Relaxed surfaces of Cs3Ga13As10 (R-3)

Miller indices refer to the conventional cell with roughly a = 15.2 Å, c = 18.8 Å. A slab's termination, or an adsorbate's site, needn't be the most stable one. Unless it was free, the lattice is the bulk crystal's, which may come from another functional.

A (11-20) slab (40 As, 12 Cs and 52 Ga atoms), relaxed in r2SCAN+rVV10:
104
Lattice="10.7947 0 0 0.0996 15.3008 0 0 0 31.6156" pbc="T T F"
Cs 8.062 11.186 8.045
As 8.009 3.779 8.259
As 5.472 13.696 8.817
Cs 5.269 6.01 9.021
As 2.023 7.679 9.065
As 8.641 7.671 9.062
Ga 10.738 8.823 9.439
As 4.143 2.394 9.52
Ga 3.755 0.008 9.637
Ga 6.639 2.381 9.612
Cs 0.131 1.97 9.713
Ga 9.236 5.326 9.674
Ga 7.122 15.221 9.678
Ga 0.888 5.77 9.972
As 5.41 9.575 10.025
As 10.783 13.388 9.951
Ga 5.454 11.979 10.648
Ga 10.824 10.964 10.695
Ga 3.332 8.553 11.009
Ga 2.098 14.254 11.014
Ga 7.445 8.546 11.065
As 8.878 14.309 11.214
Ga 3.448 2.776 11.87
Ga 7.501 2.846 12.026
As 2.008 4.801 11.972
Ga 3.403 12.399 12.029
Ga 7.44 12.424 12.048
As 8.845 4.868 12.103
As 2.011 10.413 12.051
As 8.827 10.436 12.076
As 2.077 0.878 12.829
Ga 8.767 0.919 12.832
Ga 3.33 6.743 12.822
Ga 7.535 6.79 12.891
Ga 5.4 3.272 13.285
Ga 0.068 4.444 13.436
Cs 5.417 9.543 13.833
As 0.068 1.901 13.855
As 5.422 5.747 13.937
Cs 0.108 13.324 13.896
Ga 1.311 9.916 14.337
Ga 4.241 12.961 14.266
Ga 9.565 9.951 14.353
As 6.793 12.978 14.382
Ga 7.448 0.041 14.765
As 2.056 7.607 14.805
Ga 3.557 15.293 14.758
As 8.822 7.633 14.871
As 5.437 1.479 15.202
Ga 10.82 6.228 15.232
Cs 2.724 3.781 15.781
Cs 8.12 3.87 15.834
As 2.81 11.454 15.783
As 8.134 11.497 15.832
Ga 0.024 1.422 16.383
As 5.407 6.172 16.414
As 2.023 0.018 16.745
As 8.788 0.043 16.811
Ga 3.396 7.609 16.851
Ga 7.387 7.659 16.858
As 4.151 9.973 17.234
Ga 6.703 9.991 17.349
Ga 1.379 13 17.263
Ga 9.633 13.035 17.279
As 5.422 1.903 17.678
Cs 10.836 9.627 17.719
As 10.776 5.75 17.761
Cs 5.527 13.409 17.782
Ga 10.777 3.206 18.179
Ga 5.445 4.378 18.33
Ga 3.309 0.86 18.725
Ga 7.515 0.908 18.793
Ga 2.077 6.731 18.783
As 8.767 6.772 18.786
As 2 2.782 19.513
As 2.117 12.515 19.539
As 8.836 2.85 19.643
Ga 3.344 4.805 19.59
Ga 3.504 10.527 19.568
Ga 7.541 10.553 19.587
As 8.933 12.538 19.565
Ga 7.397 4.875 19.746
As 2.066 8.642 20.401
Ga 8.846 8.698 20.602
Ga 3.499 14.405 20.551
Ga 7.612 14.398 20.606
Ga 0.12 11.988 20.921
Ga 5.49 10.972 20.967
Ga 9.957 1.88 21.644
As 5.534 13.376 21.59
As 0.161 9.563 21.665
Ga 1.609 2.324 21.941
Cs 10.714 5.68 21.903
Ga 3.822 7.73 21.938
Ga 4.205 5.269 22.004
Ga 7.09 7.642 21.979
As 6.701 5.256 22.095
Ga 0.206 14.128 22.177
Cs 5.575 1.641 22.595
As 2.303 15.28 22.554
As 8.921 15.273 22.551
As 5.472 9.255 22.798
As 2.836 3.872 23.357
Cs 2.882 11.765 23.57

A (01-12) slab (40 As, 12 Cs and 52 Ga atoms), relaxed in r2SCAN+rVV10:
104
Lattice="10.7947 0 0 0 15.2307 0 0 0 31.7101" pbc="T T F"
As 7.911 3.9 8.064
Cs 2.654 11.367 8.327
Cs 5.229 6.331 8.36
As 8.588 7.682 9.038
As 1.962 7.736 9.08
Ga 5.716 13.828 9.128
As 3.972 2.67 9.412
Ga 10.63 8.876 9.421
Ga 6.43 2.875 9.528
Ga 9.182 5.333 9.574
Cs 0.019 2.016 9.752
Ga 0.825 5.765 9.9
As 10.791 13.464 10.022
Ga 4.044 0.323 10.083
As 5.334 9.555 10.054
Ga 6.731 0.53 10.525
Ga 10.672 11.011 10.713
As 5.367 11.895 10.762
Ga 7.41 8.48 11.046
Ga 3.236 8.542 11.084
Ga 8.698 14.233 11.179
As 2.082 14.322 11.191
Ga 3.329 2.843 11.834
As 8.708 4.74 11.991
As 1.886 4.852 11.987
As 1.907 10.459 12.048
Ga 7.27 2.771 12.063
As 8.702 10.381 12.076
Ga 7.364 12.389 12.146
Ga 3.383 12.388 12.16
Ga 3.223 6.727 12.844
Ga 7.418 6.681 12.819
Ga 2.151 0.943 12.951
As 8.689 0.908 12.972
As 5.272 3.255 13.433
Ga 10.71 4.4 13.425
As 10.766 1.904 13.932
As 5.318 5.677 13.922
Cs 5.348 9.523 13.854
Cs 10.77 13.345 13.99
Ga 9.452 9.907 14.344
Ga 1.183 9.92 14.352
Ga 4.043 13.017 14.434
As 6.628 12.927 14.454
As 1.916 7.614 14.821
As 8.727 7.582 14.774
Ga 3.303 0.044 14.934
Ga 7.307 0.078 14.908
Ga 10.717 6.2 15.209
Ga 5.268 1.423 15.259
Cs 8.033 3.805 15.841
Cs 2.612 3.811 15.869
As 2.639 11.416 15.852
As 8.006 11.43 15.858
Ga 10.723 1.415 16.502
Ga 5.377 6.192 16.451
Ga 3.338 7.537 16.802
Ga 7.342 7.571 16.776
As 1.918 0.033 16.936
As 8.729 0.001 16.889
Ga 6.602 9.829 17.277
As 4.017 9.919 17.256
Ga 1.193 12.939 17.366
Ga 9.463 12.926 17.358
Cs 10.67 9.501 17.72
As 5.327 1.939 17.788
As 10.674 5.712 17.778
Cs 5.298 13.323 17.856
Ga 10.73 3.215 18.285
As 5.373 4.361 18.278
As 1.956 6.707 18.738
Ga 8.495 6.673 18.759
Ga 3.227 0.935 18.891
Ga 7.423 0.888 18.866
Ga 3.375 4.844 19.647
Ga 3.282 10.457 19.564
Ga 7.263 10.458 19.551
As 1.944 12.465 19.634
As 8.76 2.763 19.723
As 1.938 2.875 19.719
As 8.738 12.387 19.662
Ga 7.316 4.773 19.876
As 8.564 8.525 20.52
Ga 1.948 8.613 20.531
Ga 7.409 14.304 20.626
Ga 3.236 14.366 20.664
As 5.279 10.951 20.948
Ga 10.768 11.835 20.997
Ga 3.915 7.085 21.185
Ga 6.602 7.292 21.627
As 10.649 9.382 21.689
As 5.311 13.291 21.656
Ga 9.821 1.85 21.81
Cs 10.626 5.599 21.958
Ga 1.463 2.282 22.136
Ga 4.215 4.74 22.182
As 6.673 4.945 22.298
Ga 0.015 13.97 22.289
Ga 4.93 9.018 22.582
As 8.683 15.11 22.63
As 2.058 15.164 22.672
Cs 5.416 1.285 23.35
Cs 7.991 11.479 23.383
As 2.734 3.716 23.646

A (02-21) slab (40 As, 12 Cs and 52 Ga atoms), relaxed in r2SCAN+rVV10 with the first 42 atoms held:
104
Lattice="15.2307 0 0 -7.6154 13.2714 0 0 0 28.7172" pbc="T T F"
Ga 9.026 2.616 12.116
Ga 5.294 4.133 12.119
Ga 8.501 6.608 12.109
Ga -0.859 5.64 12.693
Ga 2.838 7.245 12.685
Ga -2.751 7.195 12.828
As 3.261 9.707 12.755
Ga -2.228 11.296 12.79
Ga 0 12.235 12.808
As 3.805 0.016 13.199
Cs 11.422 0.032 13.22
As -1.887 3.331 13.19
Cs 1.873 3.309 13.187
Cs -5.681 9.945 13.188
As 5.692 9.968 13.186
As 7.615 1.254 13.612
Ga 5.297 2.095 13.599
Ga 10.822 3.625 13.566
As 4.783 6.072 13.594
As 10.429 6.083 13.562
Ga 6.708 7.616 13.564
Ga 1.369 10.803 14.194
As 0.948 6.688 14.271
As -2.313 9.163 14.305
Ga 15.143 0.003 14.413
Ga 0.087 8.898 15.056
As -0.948 2.214 15.198
As -5.302 13.01 15.164
Ga 6.246 11.37 15.275
Ga 8.523 1.285 15.905
As 4.802 2.818 15.906
As 10.448 2.829 15.875
Ga 4.408 5.276 15.903
Ga 9.934 6.807 15.869
As 7.615 7.648 15.857
Cs 3.808 8.87 16.248
Cs -1.873 5.592 16.282
As 1.887 5.571 16.279
As -3.805 8.886 16.269
Cs -1.934 12.228 16.281
As 1.923 12.205 16.283
Ga 2.751 1.706 16.64
Ga 8.341 3.473 8.833
As 2.557 8.455 8.891
As -0.865 11.181 8.942
Ga 0.315 9.152 9.136
As -0.07 3.15 9.402
Cs 5.902 7.444 9.483
As 4.831 11.677 9.459
As -4.81 11.753 9.451
Cs 5.643 1.176 9.733
Cs 11.521 4.56 9.828
Ga -1.221 7.263 9.755
Ga 11.875 0.683 10.046
As 9.473 1.218 10.018
Ga 2.227 2.628 10.037
As 3.869 4.426 10.016
As 9.505 7.821 10.07
Ga 8.714 10.188 10.066
Ga 2.355 6.448 10.374
Ga 2.91 10.465 10.374
Ga -2.828 10.656 10.428
Ga 0.169 5.284 10.453
Ga 0.931 12.07 10.461
As -3.366 8.204 10.59
Ga 2.298 0.256 11.08
Ga 13.872 1.897 11.083
Ga 6.591 11.182 11.067
As 7.625 4.437 11.191
As -0.009 0.021 11.967
Ga 12.404 1.676 16.729
Ga 0.887 3.257 16.686
Ga 7.666 9.953 16.687
Ga -5.304 10.902 16.68
As 4.329 12.491 16.752
Ga 6.766 2.368 17.377
Ga 9.858 4.783 17.418
Ga 6.216 6.268 17.386
As -0.021 8.827 17.516
As 7.587 4.479 18.42
Ga 1.314 6.913 18.437
Ga -2.335 8.646 18.41
Ga 0.919 10.998 18.374
Ga -0.145 3.184 18.869
Ga -4.67 11.814 18.89
As 3.311 0.938 18.98
Ga 6.316 10.32 19.004
Ga 12.51 2.478 19.093
Ga 4.453 11.869 19.243
As 5.713 1.081 19.33
As 5.683 7.938 19.301
Ga -2.207 6.249 19.444
Ga 3.252 8.325 19.407
Ga -1.175 11.993 19.383
As 11.255 4.565 19.525
As 8.206 11.671 19.694
Ga 14.749 0.707 19.791
Cs 4.019 4.404 19.8
Cs 9.309 7.782 19.796
As 0.024 5.417 19.945
As -2.934 10.459 19.989
As 2.573 10.55 20.071
Cs 9.085 1.595 20.325
As 12.496 0.564 20.671

A (02-21) slab (40 As, 12 Cs and 52 Ga atoms), relaxed in r2SCAN+rVV10 with the first 42 atoms held:
104
Lattice="15.2307 0 0 -7.6154 13.2714 0 0 0 28.7172" pbc="T T F"
Ga 9.026 2.616 12.116
Ga 5.294 4.133 12.119
Ga 8.501 6.608 12.109
Ga -0.859 5.64 12.693
Ga 2.838 7.245 12.685
Ga -2.751 7.195 12.828
As 3.261 9.707 12.755
Ga -2.228 11.296 12.79
Ga 0 12.235 12.808
As 3.805 0.016 13.199
Cs 11.422 0.032 13.22
As -1.887 3.331 13.19
Cs 1.873 3.309 13.187
Cs -5.681 9.945 13.188
As 5.692 9.968 13.186
As 7.615 1.254 13.612
Ga 5.297 2.095 13.599
Ga 10.822 3.625 13.566
As 4.783 6.072 13.594
As 10.429 6.083 13.562
Ga 6.708 7.616 13.564
Ga 1.369 10.803 14.194
As 0.948 6.688 14.271
As -2.313 9.163 14.305
Ga 15.143 0.003 14.413
Ga 0.087 8.898 15.056
As -0.948 2.214 15.198
As -5.302 13.01 15.164
Ga 6.246 11.37 15.275
Ga 8.523 1.285 15.905
As 4.802 2.818 15.906
As 10.448 2.829 15.875
Ga 4.408 5.276 15.903
Ga 9.934 6.807 15.869
As 7.615 7.648 15.857
Cs 3.808 8.87 16.248
Cs -1.873 5.592 16.282
As 1.887 5.571 16.279
As -3.805 8.886 16.269
Cs -1.934 12.228 16.281
As 1.923 12.205 16.283
Ga 2.751 1.706 16.64
Ga 8.336 3.463 8.833
As 2.519 8.45 8.899
As -0.87 11.181 8.938
Ga 0.28 9.135 9.23
As -0.072 3.124 9.386
Cs 5.878 7.457 9.498
As 4.823 11.669 9.462
As -4.819 11.751 9.454
Cs 5.642 1.172 9.739
Cs 11.518 4.561 9.789
Ga -1.231 7.235 9.838
Ga 11.873 0.677 10.047
As 9.471 1.218 10.024
Ga 2.222 2.613 10.038
As 3.858 4.419 10.021
As 9.499 7.814 10.072
Ga 8.708 10.181 10.068
Ga 0.158 5.259 10.439
Ga 2.344 6.441 10.383
Ga 2.895 10.465 10.376
Ga -2.831 10.665 10.422
Ga 0.913 12.071 10.464
As -3.376 8.22 10.595
Ga 2.297 0.252 11.083
Ga 13.871 1.891 11.081
Ga 6.588 11.179 11.067
As 7.624 4.437 11.192
As 15.219 0.016 11.969
Ga 12.403 1.673 16.724
Ga 0.884 3.259 16.69
Ga 7.663 9.95 16.694
Ga -5.307 10.9 16.676
As 4.33 12.488 16.754
Ga 6.768 2.37 17.377
Ga 9.858 4.782 17.419
Ga 6.216 6.268 17.386
As -0.024 8.828 17.517
As 7.589 4.48 18.422
Ga 1.313 6.913 18.436
Ga -2.337 8.645 18.411
Ga 0.923 10.994 18.375
Ga -0.144 3.186 18.879
Ga -4.676 11.81 18.891
As 3.313 0.933 18.977
Ga 6.316 10.313 18.995
Ga 12.509 2.476 19.086
Ga 4.455 11.873 19.245
As 5.714 1.079 19.324
As 5.678 7.934 19.304
Ga -2.204 6.251 19.444
Ga 3.249 8.322 19.41
Ga -1.177 11.99 19.387
As 11.262 4.564 19.524
As 8.195 11.682 19.689
Ga 14.755 0.721 19.809
Cs 4.018 4.405 19.796
Cs 9.308 7.78 19.797
As 0.026 5.421 19.951
As -2.938 10.457 19.991
As 2.576 10.551 20.074
Cs 9.08 1.609 20.342
As 12.493 0.568 20.669

A (10-10) slab (60 As, 18 Cs and 78 Ga atoms), relaxed in r2SCAN+rVV10 with the first 52 atoms held:
156
Lattice="15.2307 0 0 0 18.783 0 0 0 29.077" pbc="T T F"
As 10.877 1.957 12.587
Ga 4.408 11.356 12.628
Cs 1.934 1.59 12.916
As 13.307 1.568 12.906
As 15.212 7.413 12.935
Cs 13.358 10.932 12.881
As 1.887 10.954 12.885
Ga 0.886 5.095 13.003
As 14.283 14.479 12.977
Ga 15.143 16.825 12.969
Ga 10.453 4.303 13.336
As 4.802 13.674 13.445
As 10.448 13.674 13.412
Ga 4.865 4.303 13.488
Ga 8.985 0.446 13.581
Ga 6.204 9.923 13.661
Ga 12.909 7.427 13.832
As 2.313 16.826 13.765
Ga 6.757 5.815 13.876
Ga 14.323 3.662 14.042
Ga 8.523 15.121 13.952
Ga 0.859 12.968 14.118
As 5.302 1.957 14.229
Ga 9.937 11.356 14.161
Ga 1.411 8.86 14.333
Ga 13.861 18.337 14.413
As 2.814 5.109 14.549
Ga 2.751 14.48 14.506
As 12.398 5.109 14.582
Ga 12.393 14.48 14.658
Ga 7.703 1.958 15.025
As 8.563 4.304 15.017
Ga 6.73 13.688 14.99
As 5.729 7.829 15.109
Cs 9.488 7.851 15.113
As 7.635 11.37 15.059
Cs 5.681 17.193 15.078
As 9.539 17.215 15.088
Ga 3.207 7.427 15.366
As 11.97 16.826 15.407
Ga 12.912 8.86 15.905
Ga 2.228 18.337 15.9
Ga 0 0.446 16.195
As 3.81 1.568 16.174
Cs 11.424 1.59 16.16
As 0 2.873 16.195
As 0 9.649 16.195
Cs 3.807 10.932 16.231
As 11.421 10.954 16.216
Ga 0 12.076 16.195
Ga 2.319 3.662 16.486
Ga 13.003 12.968 16.49
Cs 5.895 17.252 8.062
As 3.264 8.08 8.219
Cs 9.429 7.752 8.339
As 7.656 13.692 8.307
As 5.678 7.721 8.407
As 9.457 17.238 8.398
As 6.802 1.871 8.491
Ga 11.74 17.795 8.639
As 2.915 1.214 8.78
As 12.492 1.281 8.816
Ga 14.679 12.378 8.905
Ga 7.678 4.003 9.093
Ga 8.187 11.463 9.059
As 10.07 4.374 9.309
Ga 12.71 10.729 9.344
Ga 2.863 10.099 9.444
Ga 13.509 16.165 9.448
Ga 8.572 0.506 9.645
Ga 1.632 6.876 9.598
Ga 6.537 9.703 9.675
Ga 5.736 13.646 9.709
Ga 1.044 2.359 9.765
As 12.797 8.291 9.828
Ga 9.095 15.169 9.76
Ga 6.205 5.808 9.931
Ga 10.464 2.031 10.048
Ga 2.325 18.065 10.049
Ga 4.92 1.958 10.111
As 10.431 11.344 10.135
As 4.775 11.36 10.177
Ga 14.183 1.067 10.534
Cs 13.325 4.708 10.466
Ga 15.095 8.258 10.641
As 0.831 10.605 10.635
As 0.008 17.549 10.618
As 1.979 4.644 10.668
As 13.332 14.031 10.707
Cs 1.969 14.187 10.723
Ga 10.767 13.683 10.913
As 4.421 4.28 10.969
Ga 9.834 5.689 11.407
Ga 5.38 15.212 11.608
Ga 7.657 18.362 11.748
Ga 7.648 6.658 11.787
As 11.386 7.801 11.789
As 7.608 9.094 11.826
As 7.696 15.929 11.765
As 3.851 17.256 11.86
Ga 5.425 0.506 12.041
Cs 4.045 7.718 11.95
Cs 11.265 17.154 11.958
Ga 9.936 9.904 12.089
Cs 5.644 4.66 17.038
As 3.255 14.507 16.998
Ga 12.063 5.07 17.061
Cs 9.592 14.103 17.098
As 7.632 1.133 17.33
As 9.51 4.669 17.297
As 5.682 14.096 17.321
As 6.663 8.205 17.42
Ga 7.523 10.586 17.393
Ga 8.494 17.585 17.428
As 2.897 7.378 17.801
Ga 2.818 16.883 17.804
As 12.448 7.414 17.897
Ga 12.467 16.847 17.869
Ga 1.464 12.897 17.997
Ga 13.835 3.606 18.128
Ga 5.317 1.02 18.212
As 9.934 10.574 18.192
Ga 1.147 9.008 18.299
Ga 14.371 18.299 18.305
As 12.89 14.471 18.515
Ga 6.646 16.238 18.527
Ga 2.292 5.029 18.597
Ga 8.373 6.565 18.585
Ga 10.265 8.164 18.664
Ga 8.998 2.587 18.8
Ga 6.037 11.999 18.765
Ga 14.783 7.216 18.934
Ga 0.137 14.741 18.968
As 10.421 17.591 18.984
Ga 4.731 8.387 19.091
As 4.73 17.639 19.198
Ga 11.04 1.202 19.406
As 0.898 16.918 19.47
As 13.383 1.542 19.559
As 0.02 4.996 19.646
Cs 13.542 10.918 19.554
As 1.946 11.011 19.568
Cs 1.807 1.559 19.95
Ga 5.534 2.874 19.953
As 4.333 10.651 19.996
Ga 9.854 12.206 20.197
Ga 7.541 13.152 20.262
Ga 9.858 15.657 20.375
As 3.878 4.583 20.478
Ga 7.341 5.436 20.556
As 11.608 13.95 20.555
Ga 5.223 6.558 20.658
Cs 11.654 4.708 20.83
Cs 3.698 14.487 20.767
As 7.521 15.48 20.814
As 7.8 3.113 20.887

A (10-11) slab (20 As, 6 Cs and 26 Ga atoms), relaxed in r2SCAN+rVV10 with the first 20 atoms held:
52
Lattice="10.7947 0 0 -0.0498 10.7946 0 0 0 25.9494" pbc="T T F"
As 5.344 0.05 10.935
Cs 10.736 5.43 10.934
Ga 10.755 1.32 11.477
Ga 10.694 9.596 11.503
Ga 7.372 3.407 11.563
Ga 7.23 7.429 11.562
Ga 3.349 3.407 11.686
Ga 3.242 7.395 11.651
Ga 5.403 2.223 12.317
As 5.259 8.774 12.304
Ga 8.547 4.17 13.534
Cs 8.007 0.046 13.589
Cs 2.639 0.103 13.647
As 10.72 2.788 13.609
As 1.995 4.157 13.647
As 8.6 6.786 13.589
As 10.671 8.155 13.627
Ga 2.049 6.773 13.702
As 5.336 2.169 14.932
Ga 5.193 8.72 14.919
Cs 5.341 2.812 7.987
As 7.896 5.476 8.057
Cs 5.29 8.129 8.117
As 2.692 5.477 8.158
Ga 9.432 3.62 8.447
Ga 1.151 3.583 8.48
Ga 9.414 7.312 8.505
Ga 1.127 7.351 8.531
Ga 3.354 0.076 9.14
Ga 7.347 0.054 9.122
As 8.758 1.991 10.115
As 1.956 2.054 10.169
As 1.943 8.908 10.186
As 8.673 8.908 10.188
As 4.021 5.427 10.271
Ga 6.659 5.391 10.307
Ga 7.374 3.545 15.646
Ga 7.258 7.518 15.601
Ga 3.305 3.422 15.651
Ga 3.128 7.598 15.733
Ga 10.72 1.4 15.824
Ga 10.646 9.62 15.844
As 5.33 0.107 16.215
Ga 4.504 5.542 16.332
As 6.754 5.525 16.988
Cs 10.587 5.528 16.964
Ga 2.997 0.132 17.142
Ga 7.699 0.098 17.084
As 8.711 8.787 17.134
As 1.872 2.227 17.184
As 8.765 2.193 17.16
As 1.781 8.853 17.276

A (02-21) slab (40 As, 12 Cs and 52 Ga atoms), relaxed in r2SCAN+rVV10:
104
Lattice="15.2307 0 0 -7.6154 13.2714 0 0 0 28.1822" pbc="T T F"
Cs -1.337 2.464 8.029
As 10.532 3.918 8.204
Ga -6.689 12.218 8.237
As 6.948 5.818 8.502
Cs 4.22 0.182 8.691
As -2.712 7.314 8.83
Ga 8.192 3.736 8.85
As 2.929 7.19 8.901
Cs 5.79 9.631 9.012
As 0.103 12.391 9
As 4.045 13.116 9.21
Ga -3.275 9.602 9.405
As -5.68 10.037 9.389
Ga 2.287 11.446 9.395
As 1.815 3.385 9.501
Ga 1.116 5.733 9.498
Ga 10.456 1.965 9.712
Ga 10.692 5.936 9.657
As 4.207 3.482 9.841
Ga 4.813 5.821 9.776
Ga 8.55 7.17 9.834
Ga 7.855 1.401 9.997
Ga -0.99 6.775 10.43
Ga 2.349 9.072 10.401
Ga -1.272 10.884 10.424
As -7.545 13.227 10.533
As 0.03 8.924 11.255
Ga 5.358 12.868 11.333
Ga 0.823 2.151 11.448
Ga -6.102 11.446 11.444
Ga 5.383 6.806 12.034
Ga 6.661 1.298 12.115
Ga 10.391 2.72 12.126
As 10.865 5.205 12.096
Ga 7.723 7.766 12.077
Ga 4.715 2.817 12.181
As -1.947 5.517 12.519
As 3.833 8.851 12.491
As -1.875 12.23 12.535
Cs -3.817 8.884 12.637
Cs 1.995 12.167 12.632
Cs 1.905 5.429 12.697
As 12.388 1.532 12.894
Ga -0.981 3.156 12.859
Ga 5.405 10.87 12.868
Ga -4.398 12.514 12.94
As 2.718 1.674 12.998
As 7.73 10.017 12.969
Ga 8.995 6.298 13.581
As 8.494 2.206 13.67
As 5.27 4.722 13.711
Ga -0.039 8.843 13.696
Ga 7.654 4.428 14.487
As 2.345 8.55 14.472
As -0.879 11.066 14.512
Ga -1.38 6.973 14.601
Ga 12.014 0.758 15.242
As -0.115 3.254 15.213
As 4.897 11.597 15.184
Ga 2.211 2.402 15.314
Ga 8.596 10.115 15.323
As -4.772 11.739 15.288
Cs 5.62 1.105 15.55
Cs 11.433 4.387 15.545
Cs 5.71 7.842 15.485
As 9.491 1.041 15.647
As 3.782 4.42 15.691
As 9.562 7.755 15.663
Ga 2.9 10.454 16.001
Ga -0.107 5.506 16.105
Ga 2.232 6.466 16.148
As -3.249 8.066 16.086
Ga -2.775 10.551 16.056
Ga 0.955 11.974 16.067
Ga 13.717 1.826 16.738
Ga 6.792 11.121 16.734
Ga 2.257 0.404 16.849
As 7.586 4.347 16.928
As 15.16 0.044 17.649
Ga 8.887 2.387 17.758
Ga 5.267 4.199 17.781
Ga 8.606 6.497 17.752
Ga -0.239 11.871 18.185
Ga -0.935 6.102 18.349
As 3.409 9.789 18.341
Ga 2.803 7.45 18.406
Ga -3.077 7.335 18.525
Ga -2.84 11.307 18.471
Ga 6.499 7.538 18.684
As 5.8 9.887 18.681
Ga 5.329 1.826 18.787
As 13.295 3.234 18.793
Ga 10.89 3.669 18.778
As 3.57 0.155 18.972
As 7.512 0.88 19.182
Cs 1.825 3.641 19.17
As 4.686 6.081 19.281
Ga -0.577 9.536 19.332
As 10.327 5.957 19.353
Cs 3.395 13.089 19.491
As 0.668 7.454 19.68
Ga 14.305 1.053 19.945
As -2.917 9.353 19.979
Cs 8.953 10.808 20.153

A (02-21) slab (40 As, 12 Cs and 52 Ga atoms), relaxed in r2SCAN+rVV10:
104
Lattice="15.2307 0 0 -7.6154 13.2714 0 0 0 28.1822" pbc="T T F"
Cs -1.36 2.515 8.081
As 10.501 3.923 8.207
Ga -6.699 12.199 8.238
As 6.937 5.862 8.499
Ga 8.155 3.754 8.842
As -2.723 7.303 8.828
Cs 4.16 0.189 8.856
As 2.916 7.213 8.873
Cs 5.77 9.645 8.991
As 0.08 12.391 8.983
As 4.032 13.125 9.216
Ga -3.281 9.588 9.403
As -5.698 10.006 9.399
Ga 2.268 11.459 9.397
As 1.824 3.398 9.509
Ga 1.118 5.749 9.49
Ga 10.429 1.97 9.714
Ga 10.675 5.93 9.665
Ga 4.805 5.864 9.769
Ga 8.551 7.206 9.831
As 4.211 3.521 9.859
Ga 7.84 1.403 9.986
Ga -0.996 6.772 10.428
Ga 2.34 9.08 10.394
Ga -1.278 10.878 10.419
As -7.549 13.225 10.53
As 0.024 8.922 11.253
Ga 5.35 12.87 11.333
Ga 0.826 2.152 11.446
Ga -6.111 11.437 11.448
Ga 5.378 6.816 12.036
Ga 6.663 1.296 12.115
Ga 10.392 2.72 12.128
As 10.866 5.201 12.101
Ga 7.719 7.763 12.091
Ga 4.722 2.818 12.187
As -1.946 5.516 12.518
As 3.826 8.856 12.489
As -1.875 12.228 12.534
Cs -3.821 8.879 12.633
Cs 1.988 12.172 12.631
Cs 1.91 5.434 12.694
As 12.389 1.534 12.897
Ga -0.979 3.154 12.858
Ga 5.399 10.874 12.872
Ga -4.399 12.507 12.938
As 2.723 1.669 12.993
As 7.722 10.02 12.976
Ga 9.002 6.295 13.583
As 8.495 2.209 13.671
As 5.272 4.722 13.713
Ga -0.041 8.843 13.694
Ga 7.656 4.429 14.488
As 2.343 8.549 14.469
As -0.88 11.063 14.512
Ga -1.387 6.976 14.599
Ga 12.014 0.764 15.244
As -0.107 3.252 15.207
As 4.893 11.602 15.189
Ga 2.216 2.398 15.31
Ga 8.594 10.117 15.324
As -4.774 11.737 15.285
Cs 11.436 4.392 15.549
Cs 5.705 7.838 15.489
As 9.49 1.044 15.648
Cs 5.627 1.1 15.551
As 3.79 4.415 15.693
As 9.561 7.755 15.664
Ga 2.893 10.454 15.995
Ga -0.103 5.508 16.092
Ga 2.237 6.455 16.146
As -3.25 8.07 16.081
Ga -2.776 10.551 16.054
Ga 0.952 11.975 16.067
Ga 13.726 1.834 16.734
Ga 6.79 11.119 16.736
Ga 2.265 0.402 16.849
As 7.592 4.349 16.929
As 15.164 0.047 17.652
Ga 8.894 2.393 17.763
Ga 5.275 4.191 17.788
Ga 8.612 6.499 17.754
Ga -0.224 11.869 18.196
As 3.404 9.75 18.324
Ga -0.936 6.065 18.351
Ga 2.811 7.407 18.413
Ga -3.06 7.342 18.517
Ga -2.814 11.302 18.468
Ga 6.497 7.522 18.692
As 5.791 9.874 18.674
Ga 5.348 1.812 18.786
As 13.314 3.266 18.784
Ga 10.897 3.683 18.779
As 3.584 0.146 18.966
As 7.535 0.88 19.199
Cs 1.845 3.626 19.191
As 4.699 6.058 19.309
Ga -0.54 9.517 19.34
Cs 3.455 13.082 19.326
As 10.338 5.969 19.354
As 0.678 7.409 19.684
Ga 14.315 1.073 19.944
As -2.886 9.349 19.975
Cs 8.976 10.756 20.101
